Relaxed structures from a DFT study of CH2OH adsorbed on Mo(110) precovered with 6.2 Br per nm²

They can include metastable forms and reference structures, such as a clean host or a free molecule. Learned potentials proposed many of the starting structures, and made any amorphous part.

A slab (Br7CH3Mo64O), relaxed in rev-vdW-DF2 with the first 32 atoms held:
76
Lattice="10.9074 0 0 -3.6358 10.2836 0 0 0 22.5" pbc="T T F"
Mo 0 0 6
Mo 2.727 0 6
Mo 5.454 0 6
Mo 8.181 0 6
Mo -0.909 2.571 6
Mo 1.818 2.571 6
Mo 4.545 2.571 6
Mo 7.272 2.571 6
Mo -1.818 5.142 6
Mo 0.909 5.142 6
Mo 3.636 5.142 6
Mo 6.363 5.142 6
Mo -2.727 7.713 6
Mo 0 7.713 6
Mo 2.727 7.713 6
Mo 5.454 7.713 6
Mo 0.909 1.285 8.226
Mo 3.636 1.285 8.226
Mo 6.363 1.285 8.226
Mo 9.089 1.285 8.226
Mo 0 3.856 8.226
Mo 2.727 3.856 8.226
Mo 5.454 3.856 8.226
Mo 8.181 3.856 8.226
Mo -0.909 6.427 8.226
Mo 1.818 6.427 8.226
Mo 4.545 6.427 8.226
Mo 7.272 6.427 8.226
Mo -1.818 8.998 8.226
Mo 0.909 8.998 8.226
Mo 3.636 8.998 8.226
Mo 6.363 8.998 8.226
Mo 1.829 2.558 10.442
Mo 7.256 2.582 10.445
Mo 5.471 7.709 10.446
Mo -0.001 0.009 10.452
Mo 2.733 -0.001 10.467
Mo 5.46 0 10.454
Mo -0.902 2.566 10.466
Mo 4.545 2.582 10.483
Mo -1.816 5.133 10.453
Mo 0.906 5.146 10.469
Mo 3.635 5.139 10.481
Mo 6.35 5.14 10.484
Mo -0.021 7.725 10.451
Mo 2.723 7.714 10.47
Mo 8.178 7.712 10.473
Mo 4.557 10.277 10.469
Mo 9.04 1.316 12.546
Mo 1.755 6.474 12.543
Mo -1.855 9.025 12.547
Mo 3.656 1.268 12.571
Mo 0.057 3.816 12.555
Mo 7.31 6.399 12.562
Mo 3.688 8.961 12.559
Mo 0.907 1.279 12.697
Mo 6.359 1.274 12.689
Mo 2.698 3.846 12.697
Mo 5.519 3.807 12.666
Mo 8.192 3.87 12.691
Mo -0.927 6.415 12.741
Mo 4.545 6.461 12.712
Mo 0.915 9.02 12.739
Mo 6.361 8.995 12.736
C 6.55 3.054 14.53
Br 10.16 0.566 14.779
Br -1.001 4.58 14.807
Br 2.853 5.71 14.761
Br 6.231 7.181 14.791
Br -0.775 8.257 14.78
Br 2.611 9.693 14.814
Br 2.685 2.023 14.89
O 5.417 3.887 14.907
H 6.455 2.05 14.98
H 7.452 3.517 14.97
H 4.663 3.305 15.179

A slab (Br7CH3Mo64O), relaxed in rev-vdW-DF2 with the first 32 atoms held:
76
Lattice="10.9074 0 0 -3.6358 10.2836 0 0 0 22.5" pbc="T T F"
Mo 0 0 6
Mo 2.727 0 6
Mo 5.454 0 6
Mo 8.181 0 6
Mo -0.909 2.571 6
Mo 1.818 2.571 6
Mo 4.545 2.571 6
Mo 7.272 2.571 6
Mo -1.818 5.142 6
Mo 0.909 5.142 6
Mo 3.636 5.142 6
Mo 6.363 5.142 6
Mo -2.727 7.713 6
Mo 0 7.713 6
Mo 2.727 7.713 6
Mo 5.454 7.713 6
Mo 0.909 1.285 8.226
Mo 3.636 1.285 8.226
Mo 6.363 1.285 8.226
Mo 9.089 1.285 8.226
Mo 0 3.856 8.226
Mo 2.727 3.856 8.226
Mo 5.454 3.856 8.226
Mo 8.181 3.856 8.226
Mo -0.909 6.427 8.226
Mo 1.818 6.427 8.226
Mo 4.545 6.427 8.226
Mo 7.272 6.427 8.226
Mo -1.818 8.998 8.226
Mo 0.909 8.998 8.226
Mo 3.636 8.998 8.226
Mo 6.363 8.998 8.226
Mo 1.836 2.548 10.435
Mo 7.259 2.586 10.443
Mo -1.802 5.138 10.449
Mo 3.633 5.139 10.444
Mo -0.012 7.723 10.448
Mo 2.718 0.016 10.487
Mo 5.446 0.006 10.485
Mo 10.888 0.007 10.454
Mo -0.906 2.569 10.47
Mo 4.553 2.561 10.46
Mo 0.899 5.149 10.467
Mo 6.367 5.143 10.47
Mo -2.723 7.717 10.472
Mo 2.73 7.711 10.472
Mo 5.472 7.699 10.452
Mo 4.536 10.276 10.471
Mo 9.034 1.316 12.528
Mo 0.096 3.793 12.536
Mo 7.316 6.394 12.546
Mo 2.775 3.901 12.612
Mo 5.436 3.872 12.551
Mo 1.777 6.468 12.572
Mo 3.688 8.941 12.559
Mo -1.855 9.014 12.567
Mo 3.596 1.348 12.656
Mo 6.375 1.292 12.705
Mo 8.187 3.864 12.735
Mo -0.892 6.419 12.721
Mo 4.549 6.429 12.741
Mo 0.914 8.962 12.697
Mo 6.371 9.012 12.739
Mo 0.97 1.282 12.842
Br 10.017 0.559 14.793
C 2.083 1.287 14.829
O 3.56 1.374 14.84
Br 6.522 3.131 14.792
Br -1.015 4.564 14.759
Br 2.864 5.507 14.778
Br 6.212 7.154 14.782
Br -0.779 8.201 14.819
Br 2.613 9.739 14.799
H 3.933 0.555 15.231
H 1.732 2.209 15.321
H 1.803 0.417 15.436

A slab (Br7CH3Mo64O), relaxed in rev-vdW-DF2 with the first 32 atoms held:
76
Lattice="10.9074 0 0 -3.6358 10.2836 0 0 0 22.5" pbc="T T F"
Mo 0 0 6
Mo 2.727 0 6
Mo 5.454 0 6
Mo 8.181 0 6
Mo -0.909 2.571 6
Mo 1.818 2.571 6
Mo 4.545 2.571 6
Mo 7.272 2.571 6
Mo -1.818 5.142 6
Mo 0.909 5.142 6
Mo 3.636 5.142 6
Mo 6.363 5.142 6
Mo -2.727 7.713 6
Mo 0 7.713 6
Mo 2.727 7.713 6
Mo 5.454 7.713 6
Mo 0.909 1.285 8.226
Mo 3.636 1.285 8.226
Mo 6.363 1.285 8.226
Mo 9.089 1.285 8.226
Mo 0 3.856 8.226
Mo 2.727 3.856 8.226
Mo 5.454 3.856 8.226
Mo 8.181 3.856 8.226
Mo -0.909 6.427 8.226
Mo 1.818 6.427 8.226
Mo 4.545 6.427 8.226
Mo 7.272 6.427 8.226
Mo -1.818 8.998 8.226
Mo 0.909 8.998 8.226
Mo 3.636 8.998 8.226
Mo 6.363 8.998 8.226
Mo -0.895 2.565 10.439
Mo 6.371 5.112 10.429
Mo 8.174 0.008 10.457
Mo 10.904 0.003 10.465
Mo 1.825 2.577 10.459
Mo 4.528 2.574 10.453
Mo 7.271 2.565 10.471
Mo 3.639 5.143 10.472
Mo 0.893 5.151 10.458
Mo 9.074 5.151 10.477
Mo -0.005 7.713 10.479
Mo 2.743 7.704 10.454
Mo 5.468 7.696 10.481
Mo 8.161 7.724 10.457
Mo -0.903 10.271 10.459
Mo 1.819 10.281 10.476
Mo 0.956 1.301 12.52
Mo 6.312 1.31 12.549
Mo 8.235 3.812 12.54
Mo 2.687 3.9 12.543
Mo 6.361 9.062 12.547
Mo 4.618 6.397 12.561
Mo -0.986 6.492 12.564
Mo 0.948 8.97 12.55
Mo 3.639 1.29 12.738
Mo 9.091 1.312 12.728
Mo 0.008 3.879 12.708
Mo 5.456 3.853 12.734
Mo 1.82 6.438 12.735
Mo -1.823 9.003 12.731
Mo 3.657 8.998 12.733
Mo 7.261 6.434 12.868
O 7.485 8.952 14.465
Br 7.403 0.544 14.79
Br -0.102 1.939 14.842
Br 3.743 3.114 14.79
Br 7.129 4.467 14.799
Br 0.125 5.68 14.781
Br 3.499 7.155 14.791
C 7.297 7.515 14.818
Br -0.164 9.689 14.811
H 7.408 9.614 15.192
H 8.161 7.217 15.435
H 6.368 7.447 15.407

A slab (Br7CH3Mo64O), relaxed in rev-vdW-DF2 with the first 32 atoms held:
76
Lattice="10.9074 0 0 -3.6358 10.2836 0 0 0 22.5" pbc="T T F"
Mo 0 0 6
Mo 2.727 0 6
Mo 5.454 0 6
Mo 8.181 0 6
Mo -0.909 2.571 6
Mo 1.818 2.571 6
Mo 4.545 2.571 6
Mo 7.272 2.571 6
Mo -1.818 5.142 6
Mo 0.909 5.142 6
Mo 3.636 5.142 6
Mo 6.363 5.142 6
Mo -2.727 7.713 6
Mo 0 7.713 6
Mo 2.727 7.713 6
Mo 5.454 7.713 6
Mo 0.909 1.285 8.226
Mo 3.636 1.285 8.226
Mo 6.363 1.285 8.226
Mo 9.089 1.285 8.226
Mo 0 3.856 8.226
Mo 2.727 3.856 8.226
Mo 5.454 3.856 8.226
Mo 8.181 3.856 8.226
Mo -0.909 6.427 8.226
Mo 1.818 6.427 8.226
Mo 4.545 6.427 8.226
Mo 7.272 6.427 8.226
Mo -1.818 8.998 8.226
Mo 0.909 8.998 8.226
Mo 3.636 8.998 8.226
Mo 6.363 8.998 8.226
Mo 7.291 2.559 10.442
Mo 0.016 7.701 10.448
Mo 5.439 7.721 10.447
Mo 2.728 0.001 10.473
Mo 5.447 0.015 10.456
Mo 1.81 2.581 10.454
Mo 4.544 2.587 10.461
Mo 9.992 2.571 10.479
Mo 0.91 5.139 10.475
Mo 3.652 5.133 10.452
Mo 6.371 5.136 10.482
Mo 9.073 5.152 10.462
Mo 2.723 7.707 10.47
Mo 8.177 7.717 10.471
Mo -3.635 10.278 10.46
Mo 4.547 10.272 10.456
Mo -0.043 3.894 12.543
Mo 1.866 6.398 12.545
Mo 7.218 6.474 12.542
Mo 3.582 9.023 12.543
Mo 3.606 1.25 12.562
Mo 9.101 1.27 12.581
Mo 5.534 3.788 12.554
Mo -1.782 8.967 12.558
Mo 0.899 1.289 12.727
Mo 6.357 1.263 12.662
Mo 2.741 3.83 12.728
Mo 4.539 6.424 12.737
Mo -0.9 6.458 12.739
Mo 6.35 9.014 12.726
Mo 8.183 3.849 12.804
Mo 0.889 9.037 12.766
C 4.366 0.327 14.522
H 3.649 1.19 14.685
O 5.68 0.91 14.846
Br 1.095 3.157 14.773
Br 4.446 4.588 14.772
Br 8.304 5.751 14.783
Br 0.806 7.164 14.8
Br 4.644 8.274 14.807
Br -2.873 9.74 14.794
Br 8.535 2.217 14.939
H 6.264 0.208 15.204
H 0.434 9.913 15.32

A slab (Br7CH3Mo64O), relaxed in rev-vdW-DF2 with the first 32 atoms held:
76
Lattice="10.9074 0 0 -3.6358 10.2836 0 0 0 22.5" pbc="T T F"
Mo 0 0 6
Mo 2.727 0 6
Mo 5.454 0 6
Mo 8.181 0 6
Mo -0.909 2.571 6
Mo 1.818 2.571 6
Mo 4.545 2.571 6
Mo 7.272 2.571 6
Mo -1.818 5.142 6
Mo 0.909 5.142 6
Mo 3.636 5.142 6
Mo 6.363 5.142 6
Mo -2.727 7.713 6
Mo 0 7.713 6
Mo 2.727 7.713 6
Mo 5.454 7.713 6
Mo 0.909 1.285 8.226
Mo 3.636 1.285 8.226
Mo 6.363 1.285 8.226
Mo 9.089 1.285 8.226
Mo 0 3.856 8.226
Mo 2.727 3.856 8.226
Mo 5.454 3.856 8.226
Mo 8.181 3.856 8.226
Mo -0.909 6.427 8.226
Mo 1.818 6.427 8.226
Mo 4.545 6.427 8.226
Mo 7.272 6.427 8.226
Mo -1.818 8.998 8.226
Mo 0.909 8.998 8.226
Mo 3.636 8.998 8.226
Mo 6.363 8.998 8.226
Mo 10.882 0.013 10.431
Mo 1.82 2.569 10.444
Mo -1.801 5.131 10.446
Mo 3.617 5.157 10.448
Mo -0.013 7.721 10.448
Mo 1.831 10.271 10.443
Mo 8.19 0.006 10.485
Mo 4.545 2.571 10.475
Mo 7.273 2.571 10.48
Mo 9.989 2.586 10.451
Mo 0.908 5.145 10.47
Mo 6.363 5.135 10.482
Mo 2.727 7.716 10.47
Mo 5.472 7.703 10.464
Mo 8.179 7.711 10.479
Mo -0.899 10.273 10.466
Mo 7.327 6.378 12.547
Mo 1.768 6.453 12.544
Mo -1.912 9.071 12.541
Mo 9.145 1.23 12.63
Mo 0.946 1.348 12.612
Mo 3.7 1.259 12.565
Mo 0.009 3.834 12.555
Mo 5.381 3.893 12.563
Mo 3.648 8.969 12.552
Mo 6.332 1.276 12.732
Mo 8.191 3.828 12.73
Mo 2.728 3.862 12.737
Mo -0.912 6.421 12.739
Mo 4.56 6.443 12.748
Mo 0.888 9.006 12.724
Mo 6.334 9.049 12.808
H 8.995 1.139 14.625
C 9.467 0.069 14.658
Br 2.487 2.003 14.774
Br 6.505 3.106 14.772
Br -1.038 4.603 14.805
Br 2.863 5.678 14.776
Br 6.249 7.128 14.784
Br -0.818 8.254 14.754
Br 2.487 9.702 14.789
H 0.473 0.313 15.018
H 5.047 9.808 15.2
O 10.575 0.08 15.529
